Relaxed crystal structures

Cu2HfSe3 (C2/m), relaxed in r2SCANh:
{"group": "C2/m", "cell": {"a": 19.176, "b": 3.862, "c": 6.83, "beta": 96.58}, "sites": [["Cu", "4i", 0.0445, 0, 0.1603], ["Cu", "4i", 0.2907, 0, 0.5579], ["Hf", "4i", 0.3524, 0, 0.9532], ["Se", "4i", 0.0854, 0, 0.8339], ["Se", "4i", 0.2455, 0, 0.2145], ["Se", "4i", 0.4159, 0, 0.6463]]}

CuAlSe2 (I-42d), relaxed in r2SCANh:
{"group": "I-42d", "cell": {"a": 5.599, "c": 11.025}, "sites": [["Cu", "4a", 0, 0, 0], ["Al", "4b", 0, 0, 0.5], ["Se", "8d", 0.2546, 0.25, 0.125]]}

CuBSe2 (I-42d), relaxed in r2SCANh:
{"group": "I-42d", "cell": {"a": 5.294, "c": 9.618}, "sites": [["Cu", "4a", 0, 0, 0], ["B", "4b", 0, 0, 0.5], ["Se", "8d", 0.2981, 0.25, 0.125]]}

Cu3NbSe4 (P-43m), relaxed in r2SCANh:
{"group": "P-43m", "cell": {"a": 5.676}, "sites": [["Nb", "1a", 0, 0, 0], ["Cu", "3d", 0.5, 0, 0], ["Se", "4e", 0.2478, 0.2478, 0.2478]]}

Li4Cu2Se3 (I4/mmm), relaxed in r2SCANh:
{"group": "I4/mmm", "cell": {"a": 4.158, "c": 17.642}, "sites": [["Li", "8g", 0, 0.5, 0.085], ["Cu", "4d", 0, 0.5, 0.25], ["Se", "2a", 0, 0, 0], ["Se", "4e", 0, 0, 0.3309]]}

Li4Cu2Se3 (C2/m), relaxed in r2SCANh:
{"group": "I2/m", "cell": {"a": 5.911, "b": 4.136, "c": 12.485, "beta": 90.52}, "sites": [["Li", "4i", 0.7452, 0, 0.5073], ["Li", "4i", 0.7578, 0, 0.1646], ["Cu", "4i", 0.2611, 0, 0.1791], ["Se", "2a", 0, 0, 0], ["Se", "4i", -0.0012, 0, 0.3335]]}

Li4Cu2Se3 (P-3m1), relaxed in r2SCANh:
{"group": "P-3m1", "cell": {"a": 4.142, "c": 10.254}, "sites": [["Li", "2c", 0, 0, 0.2569], ["Li", "2d", "1/3", "2/3", 0.0833], ["Cu", "2d", "1/3", "2/3", 0.5761], ["Se", "1a", 0, 0, 0], ["Se", "2d", "1/3", "2/3", 0.3359]]}

Li5Cu3Se4 (P-43m), relaxed in r2SCANh:
{"group": "P-43m", "cell": {"a": 5.845}, "sites": [["Li", "1a", 0, 0, 0], ["Li", "1b", 0.5, 0.5, 0.5], ["Li", "3c", 0, 0.5, 0.5], ["Cu", "3d", 0.5, 0, 0], ["Se", "4e", 0.2475, 0.2475, 0.2475]]}

Li4Cu2Se3 (Imm2), relaxed in r2SCANh:
{"group": "Imm2", "cell": {"a": 4.144, "b": 12.435, "c": 5.856}, "sites": [["Li", "4d", 0, 0.1704, 0.75], ["Li", "2b", 0, 0.5, 0.2519], ["Li", "2b", 0, 0.5, 0.7495], ["Cu", "4d", 0, 0.1666, 0.2504], ["Se", "2a", 0, 0, 0.0051], ["Se", "4d", 0, 0.3317, -0.0019]]}

YCuSe2 (P3m1), relaxed in r2SCANh:
{"group": "P3m1", "cell": {"a": 4.084, "c": 6.416}, "sites": [["Y", "1a", 0, 0, 0], ["Cu", "1b", "1/3", "2/3", 0.6132], ["Se", "1b", "1/3", "2/3", 0.2352], ["Se", "1c", "2/3", "1/3", 0.7283]]}

LiCuSe (I4/mmm), relaxed in r2SCANh:
{"group": "I4/mmm", "cell": {"a": 10.664, "c": 4.995}, "sites": [["Li", "8j", 0.1563, 0.5, 0], ["Cu", "8h", 0.1441, 0.1441, 0], ["Se", "8i", 0.2981, 0, 0]]}

LiCuSe (P4/nmm), relaxed in r2SCANh:
{"group": "P4/nmm", "origin": 1, "cell": {"a": 3.861, "c": 6.363}, "sites": [["Li", "2c", 0, 0.5, 0.6649], ["Cu", "2a", 0, 0, 0], ["Se", "2c", 0, 0.5, 0.253]]}

Li4Cu2Se3 (Immm), relaxed in r2SCANh:
{"group": "Immm", "cell": {"a": 4.168, "b": 12.517, "c": 5.831}, "sites": [["Li", "8l", 0, 0.1624, 0.2512], ["Cu", "4j", 0.5, 0, 0.2546], ["Se", "2a", 0, 0, 0], ["Se", "4g", 0, 0.3352, 0]]}

BaCu2Se2 (I4/mmm), relaxed in r2SCANh:
{"group": "I4/mmm", "cell": {"a": 4.043, "c": 13.187}, "sites": [["Ba", "2a", 0, 0, 0], ["Cu", "4d", 0, 0.5, 0.25], ["Se", "4e", 0, 0, 0.3623]]}

Li4Cu2Se3 (P-3m1), relaxed in r2SCANh:
{"group": "P-3m1", "cell": {"a": 4.147, "c": 10.131}, "sites": [["Cu", "2c", 0, 0, 0.2524], ["Li", "2d", "1/3", "2/3", 0.0843], ["Li", "2d", "1/3", "2/3", 0.5885], ["Se", "1a", 0, 0, 0], ["Se", "2d", "1/3", "2/3", 0.3314]]}

Li4Cu2Se3 (I-4m2), relaxed in r2SCANh:
{"group": "I-4m2", "cell": {"a": 4.149, "c": 17.518}, "sites": [["Cu", "4f", 0, 0.5, 0.0828], ["Li", "4f", 0, 0.5, 0.9184], ["Li", "2c", 0, 0.5, 0.25], ["Li", "2d", 0, 0.5, 0.75], ["Se", "2a", 0, 0, 0], ["Se", "4e", 0, 0, 0.3355]]}
